Relaxed structures: Im-3m K(110) on I41/amd ZrSiO4(100)

4 cells of K(110) on 2 of ZrSiO4(100), with [1-1-1] along [01-1]; the film is strained by +4.3% and −4.6% in the plane and +0.6% along its normal. The learned potential PET-MAD placed the film on the substrate, for up to three pairs of terminations. DFT then relaxed up to 6 Å on each side of the interface, with the rest of the substrate held and the rest of the film rigid, and the same atoms of each slab alone.

The interface (K16O96Si24Zr24), relaxed in r2SCAN+rVV10:
160
Lattice="5.9897 6.6055 0 -5.9897 6.6055 0 0 0 46.08" pbc="T T F"
O -1.24 3.301 6.982
O -0.259 6.604 6.981
O 5.731 6.604 6.981
O -1.24 9.906 6.982
O 1.107 2.111 8.025
Si -0.032 3.301 8.04
O 1.106 4.492 8.024
O -2.604 5.413 8.024
O 3.385 5.413 8.024
Si -1.465 6.603 8.04
Si 4.524 6.603 8.04
O -2.603 7.793 8.026
O 3.387 7.793 8.026
O 1.107 8.716 8.025
Si -0.032 9.906 8.04
O 1.106 11.097 8.024
Zr -2.924 3.301 8.201
Zr -4.564 6.603 8.2
Zr 1.425 6.603 8.2
Zr -2.924 9.906 8.201
O -1.009 3.302 9.388
O -0.487 6.604 9.387
O 5.503 6.604 9.387
O -1.009 9.907 9.388
O 2.592 3.302 10.238
O -4.091 6.604 10.238
O 1.899 6.604 10.238
O 2.592 9.908 10.238
O 0.436 2.082 11.459
Zr -1.477 3.303 11.451
Si 1.505 3.302 11.455
O 0.436 4.522 11.459
O -1.933 5.385 11.46
O 4.056 5.385 11.46
Si -3.003 6.604 11.454
Zr -0.019 6.605 11.451
Si 2.987 6.604 11.454
Zr 5.97 6.605 11.451
O -1.935 7.826 11.458
O 4.055 7.825 11.458
O 0.436 8.687 11.459
Zr -1.478 9.908 11.451
Si 1.505 9.907 11.455
O 0.436 11.127 11.459
O 2.571 3.303 12.673
O -4.068 6.606 12.673
O 1.922 6.606 12.673
O 2.57 9.908 12.673
O -1.073 3.303 13.54
O -0.424 6.606 13.54
O 5.565 6.606 13.54
O -1.073 9.908 13.54
O 1.073 2.085 14.758
Zr -2.995 3.303 14.758
Si 0 3.303 14.758
Zr 2.995 3.303 14.758
O 1.073 4.521 14.758
O -2.57 5.387 14.758
O 3.419 5.387 14.758
Zr -4.492 6.606 14.758
Si -1.497 6.606 14.758
Zr 1.497 6.606 14.758
Si 4.492 6.606 14.758
O -2.571 7.824 14.758
O 3.419 7.824 14.758
O 1.073 8.69 14.758
Si 0 9.908 14.758
O 1.073 11.126 14.758
O -1.073 3.303 15.976
O -0.424 6.606 15.976
O 5.565 6.606 15.976
O -1.073 9.908 15.976
O 2.571 3.303 16.842
O -4.068 6.606 16.842
O 1.922 6.606 16.842
O 2.57 9.908 16.842
Zr 0 0 18.061
O 0.424 2.085 18.061
Zr -1.497 3.303 18.061
Si 1.497 3.303 18.061
O 0.424 4.521 18.061
O -1.922 5.387 18.061
O 4.068 5.387 18.061
Si -2.995 6.606 18.061
Zr 0 6.606 18.061
Si 2.995 6.606 18.061
O -1.922 7.824 18.061
O 4.068 7.824 18.061
O 0.424 8.69 18.061
Zr -1.497 9.908 18.061
Si 1.497 9.908 18.061
O 0.424 11.126 18.061
O 2.571 3.303 19.279
O -4.068 6.606 19.279
O 1.922 6.606 19.279
O 2.57 9.908 19.279
O -1.073 3.303 20.145
O -0.424 6.606 20.145
O 5.565 6.606 20.145
O -1.073 9.908 20.145
O 1.069 2.082 21.358
Si 0 3.302 21.36
Zr 2.987 3.303 21.364
O 1.068 4.522 21.36
O -2.567 5.385 21.357
O 3.423 5.385 21.357
Zr -4.485 6.605 21.364
Si -1.497 6.605 21.361
Zr 1.505 6.606 21.363
Si 4.493 6.604 21.361
O -2.566 7.825 21.361
O 3.424 7.825 21.36
O 1.069 8.688 21.358
Si -0.001 9.907 21.361
Zr 2.987 9.908 21.363
O 1.068 11.128 21.36
O -1.073 3.303 22.583
O -0.424 6.604 22.584
O 5.566 6.604 22.584
O -1.074 9.909 22.584
O 2.537 3.305 23.442
O -4.035 6.606 23.44
O 1.954 6.605 23.439
O 2.538 9.911 23.438
Zr -1.537 3.319 24.637
Zr -5.949 6.621 24.64
Zr 0.04 6.621 24.639
Zr -1.539 9.922 24.639
O 0.409 2.096 24.701
Si 1.522 3.292 24.727
O -1.904 5.398 24.7
O 4.084 5.398 24.7
Si -3.018 6.594 24.724
Si 2.971 6.595 24.721
O 0.408 8.701 24.698
Si 1.522 9.897 24.721
O 0.421 4.508 24.78
O -1.918 7.81 24.774
O 4.072 7.811 24.771
O 0.419 11.111 24.779
O 2.635 3.296 25.899
O -4.13 6.598 25.896
O 1.86 6.603 25.894
O 2.634 9.902 25.892
K 3.253 8.08 27.733
K 1.226 11.361 27.729
K 1.262 4.798 27.751
K -2.784 8.066 27.764
K -1.987 4.863 31.415
K 5.572 6.798 31.388
K 0.788 8.258 31.467
K 2.596 3.507 31.744
K -1.358 2.516 35.379
K 1.637 5.819 35.379
K -2.855 7.47 35.379
K 0.139 10.773 35.379
K 2.387 3.341 39.145
K -2.105 4.992 39.145
K 5.382 6.643 39.145
K 0.89 8.295 39.145

The strained slab of Im-3m K(110) alone (K16), relaxed in r2SCAN+rVV10:
16
Lattice="5.9897 6.6055 0 -5.9897 6.6055 0 0 0 25.6" pbc="T T F"
K -1.581 2.403 7.218
K 1.439 5.68 7.195
K -3.056 7.362 7.19
K -0.058 10.67 7.171
K 0.913 8.29 10.942
K 2.392 3.318 10.951
K -2.082 4.981 10.952
K 5.395 6.61 10.952
K -1.377 2.499 14.662
K 1.617 5.802 14.662
K -2.875 7.453 14.662
K 0.12 10.756 14.662
K 2.367 3.323 18.429
K -2.125 4.975 18.429
K 5.362 6.626 18.429
K 0.87 8.278 18.429
